Relaxed crystal structures

OsAsP (P2/m), relaxed in r2SCAN+rVV10:
{"group": "P2/m", "cell": {"a": 5.257, "b": 2.983, "c": 6.053, "beta": 91.81}, "sites": [["Os", "1a", 0, 0, 0], ["Os", "1h", 0.5, 0.5, 0.5], ["As", "2m", 0.1704, 0, 0.635], ["P", "2n", 0.335, 0.5, 0.1274]]}

PtAsP (P213), relaxed in r2SCAN+rVV10:
{"group": "P2_13", "cell": {"a": 5.85}, "sites": [["Pt", "4a", 0.2591, 0.2591, 0.2591], ["As", "4a", 0.6359, 0.6359, 0.6359], ["P", "4a", 0.8629, 0.8629, 0.8629]]}

K2As2P (Fmmm), relaxed in r2SCAN+rVV10:
{"group": "Fmmm", "cell": {"a": 8.456, "b": 9.652, "c": 14.655}, "sites": [["K", "8f", 0.25, 0.25, 0.25], ["K", "8h", 0, 0.2433, 0], ["As", "16n", 0.235, 0, 0.4182], ["P", "8i", 0, 0, 0.3419]]}

SrAs2P (C2/m), relaxed in r2SCAN+rVV10:
{"group": "C2/m", "cell": {"a": 9.485, "b": 7.558, "c": 5.823, "beta": 113.08}, "sites": [["Sr", "4i", 0.1689, 0, 0.3469], ["As", "8j", 0.1319, 0.2392, 0.8075], ["P", "4i", 0.5018, 0, 0.8078]]}

Ge3As2P (C2/m), relaxed in r2SCAN+rVV10:
{"group": "C2/m", "cell": {"a": 15.843, "b": 3.729, "c": 9.525, "beta": 103.19}, "sites": [["Ge", "4i", 0.0681, 0, 0.0917], ["Ge", "4i", 0.2554, 0, 0.709], ["Ge", "4i", 0.3701, 0, 0.5745], ["As", "4i", 0.0331, 0, 0.3331], ["As", "4i", 0.3419, 0, 0.9566], ["P", "4i", 0.339, 0, 0.3226]]}

GeAs (C2/m), relaxed in r2SCAN+rVV10:
{"group": "C2/m", "cell": {"a": 15.964, "b": 3.783, "c": 9.617, "beta": 102.86}, "sites": [["Ge", "4i", 0.0678, 0, 0.0901], ["Ge", "4i", 0.2576, 0, 0.7117], ["Ge", "4i", 0.3713, 0, 0.578], ["As", "4i", 0.034, 0, 0.3301], ["As", "4i", 0.3433, 0, 0.9561], ["As", "4i", 0.3426, 0, 0.3171]]}

RuAsP (P2/m), relaxed in r2SCAN+rVV10:
{"group": "P2/m", "cell": {"a": 5.269, "b": 2.941, "c": 6.046, "beta": 91.67}, "sites": [["Ru", "1a", 0, 0, 0], ["Ru", "1h", 0.5, 0.5, 0.5], ["As", "2m", 0.1706, 0, 0.6348], ["P", "2n", 0.3361, 0.5, 0.1263]]}

Al2AsP (P-4m2), relaxed in r2SCAN+rVV10:
{"group": "P-4m2", "cell": {"a": 3.935, "c": 5.565}, "sites": [["Al", "2g", 0, 0.5, 0.258], ["As", "1a", 0, 0, 0], ["P", "1c", 0.5, 0.5, 0.5]]}
